Relaxed structures: Fm-3m Al(111) on Pm-3m K3AuO(110)

11 cells of Al(111) on 2 of K3AuO(110), with [2-31] along [1-10]; the film is strained by +3.7% and −2.7% in the plane and −0.1% along its normal. The learned potential PET-MAD placed the film on the substrate, for up to three pairs of terminations. DFT then relaxed up to 6 Å on each side of the interface, with the rest of the substrate held and the rest of the film rigid, and the same atoms of each slab alone.

The interface (Al66Au12K36O12), relaxed in r2SCAN+rVV10:
126
Lattice="0 7.3334 0 -10.371 0 0 0 0 50.4" pbc="T T F"
K -7.783 2.063 7.343
K -2.598 2.063 7.343
O -7.781 0.08 8.736
O -2.595 0.08 8.736
K -10.369 6.961 8.707
K -5.183 6.961 8.707
Au -5.19 3.418 8.981
Au -0.004 3.418 8.981
K -7.781 5.343 10.398
K -2.596 5.343 10.398
K -7.779 1.646 10.787
K -2.593 1.646 10.787
Au -5.186 0 12.413
Au 0 0 12.413
O -7.778 3.667 12.413
K -5.186 3.667 12.413
O -2.593 3.667 12.413
K 0 3.667 12.413
K -7.778 1.833 14.246
K -2.593 1.833 14.246
K -7.778 5.5 14.246
K -2.593 5.5 14.246
O -7.778 0 16.079
K -5.186 0 16.079
O -2.593 0 16.079
K 0 0 16.079
Au -5.186 3.667 16.079
Au 0 3.667 16.079
K -7.778 1.833 17.913
K -2.593 1.833 17.913
K -7.778 5.5 17.913
K -2.593 5.5 17.913
Au -5.186 0 19.746
Au 0 0 19.746
O -7.778 3.667 19.746
K -5.186 3.667 19.746
O -2.593 3.667 19.746
K 0 3.667 19.746
K -7.778 1.833 21.579
K -2.593 1.833 21.579
K -7.778 5.5 21.579
K -2.593 5.5 21.579
Au -5.183 3.627 23.264
Au -0.001 3.622 23.271
K -10.366 0.035 23.422
O -7.773 0.003 23.408
K -5.179 0.045 23.413
O -2.588 0.003 23.411
K -7.77 5.272 25.05
K -2.596 5.274 25.055
K -7.771 1.69 25.487
K -2.58 1.693 25.488
Au -10.361 7.109 26.769
Au -5.178 7.11 26.758
O -7.764 3.745 27.08
O -2.581 3.748 27.091
K -10.361 3.238 27.661
K -5.174 3.225 27.663
K -7.769 5.849 28.388
K -2.586 5.862 28.391
Al -7.631 2.17 31.531
Al -1.979 3.508 31.533
Al -5.748 0.167 31.551
Al -2.916 0.83 31.563
Al -0.089 1.507 31.557
Al -4.804 2.824 31.583
Al -9.512 4.171 31.568
Al -6.683 4.826 31.619
Al -3.884 5.49 31.63
Al -1.012 6.173 31.606
Al -8.576 6.846 31.636
Al -1.321 0.442 33.882
Al -8.863 1.116 33.883
Al -6.04 1.769 33.873
Al -3.201 2.44 33.872
Al -0.384 3.107 33.868
Al -7.925 3.767 33.882
Al -5.094 4.43 33.897
Al -2.262 5.102 33.887
Al -9.809 5.765 33.895
Al -6.971 6.442 33.895
Al -4.151 7.112 33.883
Al -10.121 0.039 36.149
Al -7.293 0.706 36.149
Al -4.465 1.373 36.149
Al -1.636 2.039 36.149
Al -9.178 2.706 36.149
Al -6.35 3.373 36.149
Al -3.522 4.039 36.149
Al -0.693 4.706 36.149
Al -8.236 5.373 36.149
Al -5.407 6.039 36.149
Al -2.579 6.706 36.149
Al -5.721 0.261 38.444
Al -2.893 0.928 38.444
Al -0.065 1.595 38.444
Al -7.607 2.261 38.444
Al -4.779 2.928 38.444
Al -1.95 3.595 38.444
Al -9.493 4.261 38.444
Al -6.664 4.928 38.444
Al -3.836 5.595 38.444
Al -1.008 6.261 38.444
Al -8.55 6.928 38.444
Al -1.305 0.518 40.731
Al -8.847 1.185 40.731
Al -6.019 1.851 40.731
Al -3.19 2.518 40.731
Al -0.362 3.185 40.731
Al -7.904 3.852 40.731
Al -5.076 4.518 40.731
Al -2.247 5.185 40.731
Al -9.79 5.851 40.731
Al -6.962 6.518 40.731
Al -4.133 7.185 40.731
Al -10.095 0.086 43.045
Al -7.267 0.753 43.045
Al -4.438 1.419 43.045
Al -1.61 2.086 43.045
Al -9.152 2.753 43.045
Al -6.324 3.419 43.045
Al -3.495 4.086 43.045
Al -0.667 4.753 43.045
Al -8.21 5.419 43.045
Al -5.381 6.086 43.045
Al -2.553 6.753 43.045

The strained slab of Fm-3m Al(111) alone (Al66), relaxed in r2SCAN+rVV10:
66
Lattice="0 7.3334 0 -10.371 0 0 0 0 25.6" pbc="T T F"
Al -8.571 6.854 7.049
Al -5.744 0.185 7.057
Al -2.916 0.849 7.056
Al -0.088 1.52 7.056
Al -7.63 2.185 7.056
Al -4.8 2.849 7.055
Al -1.97 3.517 7.056
Al -9.51 4.187 7.055
Al -6.682 4.852 7.053
Al -3.856 5.517 7.051
Al -1.025 6.185 7.053
Al -1.319 0.432 9.368
Al -8.862 1.099 9.368
Al -6.033 1.766 9.369
Al -3.203 2.432 9.37
Al -0.375 3.099 9.369
Al -7.917 3.766 9.367
Al -5.09 4.432 9.367
Al -2.262 5.1 9.367
Al -9.803 5.766 9.368
Al -6.975 6.433 9.368
Al -4.146 7.098 9.369
Al -10.106 0.028 11.655
Al -7.278 0.694 11.655
Al -4.449 1.361 11.655
Al -1.621 2.028 11.655
Al -9.163 2.694 11.655
Al -6.335 3.361 11.655
Al -3.506 4.028 11.655
Al -0.678 4.694 11.655
Al -8.22 5.361 11.655
Al -5.392 6.028 11.655
Al -2.563 6.694 11.655
Al -5.706 0.25 13.95
Al -2.878 0.917 13.95
Al -0.049 1.583 13.95
Al -7.592 2.25 13.95
Al -4.763 2.917 13.95
Al -1.935 3.583 13.95
Al -9.477 4.25 13.95
Al -6.649 4.917 13.95
Al -3.821 5.583 13.95
Al -0.992 6.25 13.95
Al -8.535 6.917 13.95
Al -1.289 0.507 16.237
Al -8.832 1.173 16.237
Al -6.003 1.84 16.237
Al -3.175 2.507 16.237
Al -0.346 3.173 16.237
Al -7.889 3.84 16.237
Al -5.061 4.507 16.237
Al -2.232 5.173 16.237
Al -9.775 5.84 16.237
Al -6.946 6.507 16.237
Al -4.118 7.173 16.237
Al -10.08 0.075 18.551
Al -7.252 0.741 18.551
Al -4.423 1.408 18.551
Al -1.595 2.075 18.551
Al -9.137 2.741 18.551
Al -6.309 3.408 18.551
Al -3.48 4.075 18.551
Al -0.652 4.741 18.551
Al -8.194 5.408 18.551
Al -5.366 6.075 18.551
Al -2.537 6.741 18.551
